Relaxed surfaces of IrGa2O6 (P321)

Miller indices refer to the conventional cell with roughly a = 8.5 Å, c = 4.4 Å. A slab's termination, or an adsorbate's site, needn't be the most stable one. Unless it was free, the lattice is the bulk crystal's, which may come from another functional.

A (0001) slab (24 Ga, 12 Ir and 72 O atoms, net moment 0.3 μB), relaxed in r2SCAN with the first 63 atoms held:
108
Lattice="8.4748 0 0 -4.2374 7.3394 0 0 0 31.8727" pbc="T T F"
O 1.454 0.707 11.459
O 7.136 0.905 11.459
O 4.123 5.727 11.459
O 4.404 0.837 11.578
O 2.76 3.107 11.578
O -0.034 3.285 11.612
O 5.548 3.396 11.578
O -1.376 5.727 11.612
O 1.41 5.667 11.612
Ga 5.913 0 12.641
Ga 1.281 2.218 12.641
Ir 4.237 2.446 12.621
Ga -2.957 5.121 12.641
Ir 0 4.893 12.66
O 2.862 1.613 13.669
O 5.647 1.672 13.669
O 1.311 3.944 13.703
O 4.203 4.055 13.669
O -1.478 4.232 13.703
O 0.167 6.503 13.703
O -0.114 1.612 13.822
O 2.898 6.434 13.822
O -2.784 6.632 13.822
Ir 0 0 14.85
Ga 3.069 0 14.85
Ga -1.535 2.658 14.85
Ga 2.703 4.681 14.85
O 1.454 0.707 15.877
O 7.136 0.905 15.877
O 4.123 5.727 15.877
O 4.404 0.837 15.996
O 2.76 3.107 15.996
O -0.034 3.285 16.03
O 5.548 3.396 15.996
O -1.376 5.727 16.03
O 1.41 5.667 16.03
Ir 4.237 2.446 17.039
Ga 5.913 0 17.059
Ga 1.281 2.218 17.059
Ir 0 4.893 17.078
Ga -2.957 5.121 17.059
O 2.862 1.613 18.087
O 5.647 1.672 18.087
O 1.311 3.944 18.121
O 4.203 4.055 18.087
O -1.478 4.232 18.121
O 0.167 6.503 18.121
O -0.114 1.612 18.24
O 2.898 6.434 18.24
O -2.784 6.632 18.24
Ir 0 0 19.267
Ga 3.069 0 19.267
Ga -1.535 2.658 19.267
Ga 2.703 4.681 19.267
O 1.454 0.707 20.295
O 7.136 0.905 20.295
O 4.123 5.727 20.295
O 4.404 0.837 20.414
O 2.76 3.107 20.414
O -0.034 3.285 20.448
O 5.548 3.396 20.414
O -1.376 5.727 20.448
O 1.41 5.667 20.448
O 4.764 0.955 7.087
O 2.683 2.736 7.087
O 5.265 3.648 7.087
O 0.123 3.298 7.228
O -1.442 5.584 7.228
O 1.32 5.797 7.228
Ir 4.237 2.446 8.009
Ir 0 4.893 8.094
Ga 5.753 0.009 8.462
Ga 1.369 2.353 8.462
Ga 5.591 4.978 8.462
O 2.912 1.523 9.211
O 5.7 1.761 9.211
O 4.1 4.056 9.211
O -0.101 1.581 9.345
O 1.336 4.034 9.308
O -1.412 4.166 9.308
O 0.076 6.479 9.308
O 2.919 6.461 9.345
O -2.818 6.637 9.345
Ir 0 0 10.427
Ga 3.065 0.003 10.432
Ga 6.94 2.653 10.432
Ga 2.708 4.684 10.432
Ga 5.882 0.01 21.419
Ga 1.305 2.241 21.419
Ir 4.237 2.446 21.429
Ga 5.526 5.089 21.419
Ir 0 4.893 21.525
O 5.594 1.619 22.537
O 2.842 1.685 22.537
O 4.276 4.036 22.537
O 0.102 1.572 22.673
O 1.331 3.987 22.669
O -1.45 4.193 22.669
O -2.927 6.465 22.673
O 0.119 6.499 22.669
O 2.825 6.642 22.673
Ga -1.408 2.452 23.276
Ga 2.818 4.894 23.276
Ga -1.41 7.333 23.276
Ir 0 0 23.904
O 1.642 0.394 24.744
O 7.313 1.225 24.744
O 3.757 5.72 24.744

A (10-11) slab (36 Ga, 18 Ir and 108 O atoms, net moment 4 μB), relaxed in r2SCAN:
162
Lattice="8.4748 0 0 0 17.133 0 0 0 25.7745" pbc="T T F"
O 1.391 6.049 7.02
O 2.474 9.458 7.037
O 5.41 13.929 6.952
O 2.772 14.056 7.14
O 7.098 5.558 7.313
O 7.966 1.019 7.36
Ga 1.732 7.907 7.571
Ga 2.679 10.942 8.092
Ga 7.104 2.541 8.177
O 5.536 3.532 8.194
O 0.158 3.56 8.234
O 1.256 12.11 8.196
Ir 0.133 5.584 8.293
O 4.21 11.989 8.327
Ir 4.289 14.042 8.259
O 0.076 7.576 8.408
O 1.432 16.044 8.36
O 2.809 3.199 8.465
O 7.072 11.781 8.465
Ga 1.448 14.136 8.528
O 5.713 7.417 8.555
O 4.262 15.834 8.594
O 7.094 15.852 8.594
Ga 5.697 5.502 8.714
O 2.948 7.253 8.828
Ir 8.371 0.005 8.882
Ir 4.341 8.523 9.231
Ga 2.951 17.091 9.258
O 1.439 1.163 9.402
Ga 7.354 8.616 9.406
O 5.835 9.776 9.387
O 4.372 1.246 9.561
O 7.122 1.342 9.621
Ir 4.184 3.166 9.648
O 0.282 9.881 9.611
O 8.456 13.767 9.65
Ga 1.269 3.055 9.745
O 4.181 5.131 9.738
O 1.307 5.196 9.707
O 3.047 9.865 9.664
Ga 5.536 11.7 9.744
Ir 8.455 11.815 9.652
O 5.628 13.674 9.688
O 2.892 13.841 9.708
O 7.157 5.242 9.8
Ga 6.962 14.894 10.348
Ga 2.713 6.288 10.51
O 8.412 16.287 10.661
O 4.182 7.684 10.885
O 1.475 11.694 10.941
Ga 5.896 1.146 11.026
O 2.846 3.049 11.005
O 5.647 3.09 10.951
O 1.424 7.766 11.029
O 7.141 11.617 11.019
O 2.834 16.336 10.976
O 5.642 16.322 10.976
O 7.113 7.769 11.051
Ga 1.681 9.757 11.069
O 8.436 3.142 11.171
O 4.227 11.7 11.173
Ga 2.776 13.096 11.449
Ga 6.988 4.53 11.522
Ga 1.237 16.414 12.045
O 5.579 5.77 12.132
O 1.365 14.335 12.056
O 7.051 14.104 12.161
O 4.231 14.27 12.192
O 4.395 0.977 12.333
O 1.485 1.155 12.344
O 2.77 5.524 12.264
O 0.011 5.705 12.285
Ga 5.595 7.811 12.267
Ir 4.255 16.186 12.293
Ir 0.063 7.616 12.378
O 0.194 9.545 12.378
O 5.753 9.711 12.354
O 7.155 0.976 12.496
O 2.946 9.545 12.505
Ir 0.034 2.278 12.887
Ga 3.069 2.278 12.887
Ir 4.294 10.845 12.887
Ga 7.33 10.845 12.887
O 7.155 3.581 13.279
O 2.946 12.145 13.269
O 1.485 3.402 13.43
O 4.395 3.58 13.441
O 5.753 11.978 13.42
O 0.194 12.145 13.396
Ir 0.063 14.074 13.396
Ir 4.255 5.503 13.482
Ga 5.595 13.878 13.508
O 0.011 15.985 13.49
O 2.77 16.166 13.511
O 4.231 7.42 13.583
O 7.051 7.586 13.614
O 5.579 15.919 13.643
Ga 1.237 5.276 13.729
O 1.365 7.355 13.718
Ga 6.988 0.027 14.252
Ga 2.776 8.594 14.325
O 8.436 1.415 14.604
O 4.227 9.989 14.602
Ga 5.896 3.41 14.749
Ga 1.681 11.933 14.706
O 1.424 13.924 14.745
O 7.113 13.921 14.723
O 2.846 1.508 14.769
O 5.647 1.467 14.824
O 2.834 5.354 14.799
O 5.642 5.368 14.798
O 1.475 9.995 14.834
O 7.141 10.073 14.756
O 4.182 14.005 14.889
O 8.412 5.402 15.113
Ga 2.713 15.402 15.264
Ga 6.962 6.796 15.426
Ga 1.269 1.502 16.029
Ga 5.536 9.99 16.031
O 7.157 16.447 15.975
O 4.181 16.559 16.036
Ir 4.184 1.391 16.127
O 2.892 7.849 16.066
O 8.456 7.922 16.125
O 5.628 8.016 16.087
Ir 8.455 9.874 16.123
O 3.047 11.825 16.11
O 1.307 16.493 16.067
O 7.122 3.215 16.153
O 4.372 3.31 16.213
O 0.282 11.808 16.164
O 1.439 3.393 16.372
O 5.835 11.914 16.388
Ga 7.354 13.074 16.368
Ga 2.951 4.599 16.516
Ir 4.341 13.166 16.543
Ir 8.371 4.552 16.893
O 2.948 14.437 16.947
Ga 5.697 16.188 17.061
O 7.094 5.838 17.18
O 4.262 5.856 17.181
Ga 1.448 7.553 17.247
O 5.713 14.272 17.22
O 2.809 1.358 17.309
O 7.072 9.908 17.309
O 1.432 5.645 17.414
O 4.21 9.7 17.448
O 0.076 14.113 17.366
O 0.158 0.997 17.54
Ir 4.289 7.648 17.515
Ir 0.133 16.105 17.481
O 5.536 1.024 17.58
Ga 7.104 2.016 17.597
O 1.256 9.58 17.579
Ga 2.679 10.748 17.682
Ga 1.732 13.783 18.204
O 7.966 3.538 18.414
O 7.098 16.132 18.462
O 2.772 7.634 18.635
O 2.474 12.232 18.738
O 5.41 7.761 18.823
O 1.391 15.64 18.754

A (01-11) slab (36 Ga, 18 Ir and 108 O atoms), relaxed in r2SCAN with the first 56 atoms held:
162
Lattice="8.4748 0 0 0 17.133 0 0 0 26.6334" pbc="T T F"
Ga 1.676 5.149 11.424
Ga 5.913 13.715 11.424
Ga 2.703 1.732 11.946
O 0.167 3.884 11.903
Ga 6.94 10.299 11.946
O 4.404 12.451 11.903
O 2.898 3.764 11.97
O 7.136 12.331 11.97
O 5.691 3.934 12.072
O 6.997 8.359 12.116
O 1.454 12.5 12.072
O 2.76 16.926 12.116
O 4.203 8.494 12.237
O 8.441 17.06 12.237
O 5.548 0.04 12.265
O 1.311 8.606 12.265
Ga 5.518 7.05 12.568
Ga 1.281 15.616 12.568
Ir 0 7.255 12.669
Ir 4.237 15.822 12.669
O 7.099 6 13.137
O 2.862 14.567 13.137
O 1.41 6.051 13.168
O 5.647 14.617 13.168
Ir 4.237 4.01 13.317
Ga 7.307 4.01 13.317
O 4.123 5.921 13.268
Ir 0 12.576 13.317
Ga 3.069 12.576 13.317
O 8.361 14.488 13.268
O 4.123 2.099 13.365
O 8.361 10.665 13.365
O 1.41 1.969 13.465
O 7.099 2.019 13.496
O 5.647 10.535 13.465
O 2.862 10.586 13.496
Ir 0 0.764 13.964
Ir 4.237 9.331 13.964
Ga 5.518 0.97 14.065
Ga 1.281 9.537 14.065
O 5.548 7.98 14.369
O 8.441 8.092 14.397
O 1.311 16.546 14.369
O 4.203 16.659 14.397
O 2.76 8.227 14.517
O 6.997 16.793 14.517
O 5.691 4.086 14.562
O 1.454 12.652 14.562
O 0.167 4.136 14.73
O 2.898 4.255 14.664
Ga 2.703 6.287 14.688
O 4.404 12.702 14.73
O 7.136 12.822 14.664
Ga 6.94 14.854 14.688
Ga 1.676 2.871 15.209
Ga 5.913 11.437 15.209
O 0.905 8.509 7.109
O 5.142 17.076 7.109
O 3.128 6.097 7.832
O 7.366 14.663 7.832
Ga 2.394 7.753 7.905
Ga 6.632 16.319 7.905
O 2.794 1.846 8.007
O 7.031 10.412 8.007
O 5.889 6.133 8.271
O 1.651 14.699 8.271
O 0.131 2.222 8.492
O 5.562 2.223 8.499
O 1.325 10.789 8.499
O 4.369 10.789 8.492
Ir 4.458 0.814 8.673
Ir 0.22 9.38 8.673
Ga 1.434 0.747 8.865
O 4.168 8.192 8.903
Ga 5.672 9.313 8.865
O 8.406 16.758 8.903
O 7.253 8.143 9.132
O 3.015 16.709 9.132
Ga 2.886 3.205 9.268
Ir 4.343 6.24 9.286
Ga 7.124 11.771 9.268
Ir 0.105 14.806 9.286
O 4.302 4.341 9.523
O 1.57 8.266 9.491
O 0.064 12.907 9.523
O 5.807 16.832 9.491
O 1.463 4.271 9.688
O 7.112 4.301 9.692
O 5.701 12.837 9.688
O 2.875 12.868 9.692
Ga 7.205 6.254 9.751
Ga 2.968 14.821 9.751
Ir 8.462 3.017 10.148
Ir 4.224 11.583 10.148
Ga 5.6 3.163 10.318
Ga 1.362 11.73 10.318
O 3.98 1.961 10.394
O 8.217 10.527 10.394
O 1.405 1.669 10.556
O 5.643 10.236 10.556
O 7.002 1.871 10.714
O 2.962 6.52 10.678
O 2.765 10.437 10.714
O 7.2 15.086 10.678
O 5.622 6.467 10.759
O 1.384 15.033 10.759
O 0.19 6.405 10.924
O 4.427 14.972 10.924
Ga 2.707 8.494 11.011
Ga 6.944 17.061 11.011
O 0.135 1.599 15.701
O 4.373 10.166 15.701
O 5.57 1.584 15.841
Ga 6.977 8.093 15.759
O 1.332 10.151 15.841
Ga 2.74 16.66 15.759
O 2.852 1.494 15.911
O 6.993 6.144 15.901
O 7.09 10.061 15.911
O 2.756 14.71 15.901
O 1.301 6.331 15.963
O 5.539 14.897 15.963
O 4.096 6.261 16.12
O 8.334 14.827 16.12
Ga 5.509 4.897 16.299
Ga 1.272 13.463 16.299
Ir 8.437 4.996 16.475
Ir 4.199 13.563 16.475
Ga 7.122 1.718 16.883
O 1.354 3.72 16.941
O 4.21 3.699 16.921
O 7.104 3.72 16.932
Ga 2.885 10.285 16.883
O 2.866 12.287 16.932
O 5.592 12.287 16.941
O 8.447 12.266 16.921
O 5.562 8.26 17.149
O 1.325 16.826 17.149
Ir 4.233 1.773 17.3
Ir 8.471 10.339 17.3
O 8.363 8.406 17.352
O 4.125 16.972 17.352
O 2.885 8.413 17.509
O 7.123 16.98 17.509
Ga 1.387 7.246 17.631
Ga 5.624 15.813 17.631
Ir 4.404 7.136 17.916
Ir 0.166 15.703 17.916
Ga 2.79 4.191 18.008
Ga 7.028 12.757 18.008
O 5.548 5.707 18.116
O 0.102 5.835 18.12
O 1.311 14.274 18.117
O 4.34 14.402 18.12
O 5.772 1.892 18.328
O 1.534 10.459 18.328
O 2.743 5.981 18.415
O 6.981 14.548 18.415
O 3.071 2.38 18.634
O 7.308 10.947 18.635
O 4.444 7.579 19.584
O 0.207 16.146 19.584

A (10-10) slab (24 Ga, 12 Ir and 72 O atoms), relaxed in r2SCAN:
108
Lattice="8.4748 0 0 0 8.8357 0 0 0 29.7686" pbc="T T F"
O 8.415 3.453 7.002
O 8.416 7.871 7.002
O 0.989 1.045 7.713
O 0.99 5.463 7.713
O 6.704 1.519 7.961
O 6.704 5.937 7.961
Ir 8.338 2.428 8.341
Ir 8.338 6.845 8.341
Ga 1.726 0.374 9.223
Ga 1.727 4.792 9.223
Ga 5.678 2.294 9.307
O 1.533 3.018 9.337
Ga 5.678 6.712 9.307
O 1.533 7.435 9.337
O 7.246 3.322 9.6
O 4.265 3.396 9.552
O 7.246 7.74 9.6
O 4.265 7.814 9.552
O 0.249 1.11 10.264
O 2.975 1.101 10.336
O 0.249 5.528 10.264
O 2.975 5.519 10.336
O 5.822 0.967 10.555
O 5.821 5.385 10.555
Ga 1.64 2.25 11.212
Ir 4.32 4.36 11.195
Ga 1.64 6.668 11.212
Ir 4.32 8.778 11.195
Ga 7.432 0.058 11.265
Ga 7.432 4.476 11.265
O 5.781 3.334 11.894
O 5.781 7.752 11.894
O 0.22 3.282 12.06
O 2.903 3.398 12.068
O 0.22 7.699 12.059
O 2.903 7.816 12.068
O 4.207 0.976 12.806
O 4.207 5.394 12.806
O 1.46 1.193 12.889
O 7.177 1.176 12.859
O 1.46 5.611 12.889
O 7.177 5.594 12.859
Ga 5.584 2.185 13.413
Ga 5.584 6.603 13.413
Ir 0.065 2.239 13.699
Ir 0.065 6.656 13.699
Ga 2.761 0.004 13.838
Ga 2.761 4.422 13.838
O 7.059 3.276 14.341
O 7.059 7.694 14.341
O 4.263 3.218 14.463
O 4.263 7.636 14.463
O 1.381 3.285 14.617
O 1.381 7.703 14.617
O 5.618 1.132 15.152
O 5.618 5.55 15.152
O 0.025 1.2 15.306
O 0.025 5.618 15.305
O 2.822 1.142 15.428
O 2.822 5.56 15.428
Ga 6.999 4.414 15.931
Ga 6.999 8.832 15.931
Ir 4.302 2.179 16.07
Ir 4.303 6.597 16.07
Ga 1.347 2.232 16.356
Ga 1.347 6.65 16.356
O 2.939 3.242 16.91
O 5.697 3.225 16.88
O 5.697 7.643 16.88
O 2.939 7.66 16.91
O 8.444 3.442 16.962
O 8.444 7.859 16.962
O 7.14 1.02 17.7
O 4.457 1.136 17.709
O 7.14 5.438 17.7
O 4.457 5.554 17.709
O 1.544 1.083 17.874
O 1.544 5.501 17.874
Ga 3.194 4.36 18.504
Ga 3.194 8.778 18.504
Ir 0.083 0.058 18.573
Ga 5.877 2.168 18.556
Ir 0.083 4.475 18.573
Ga 5.877 6.586 18.556
O 1.584 3.45 19.213
O 1.584 7.868 19.213
O 7.212 3.317 19.433
O 7.212 7.735 19.433
O 4.486 3.308 19.505
O 4.486 7.726 19.505
O 0.028 1.022 20.217
O 3.009 1.096 20.169
O 0.028 5.44 20.217
O 3.009 5.514 20.169
O 5.77 1.4 20.432
O 5.77 5.818 20.432
Ga 1.441 2.124 20.462
Ga 5.964 4.044 20.545
Ga 1.441 6.542 20.462
Ga 5.964 8.461 20.545
Ir 4.1 1.99 21.427
Ir 4.1 6.408 21.427
O 2.467 2.899 21.808
O 2.467 7.317 21.808
O 5.227 3.373 22.056
O 5.227 7.79 22.056
O 4.178 0.965 22.766
O 4.178 5.383 22.766
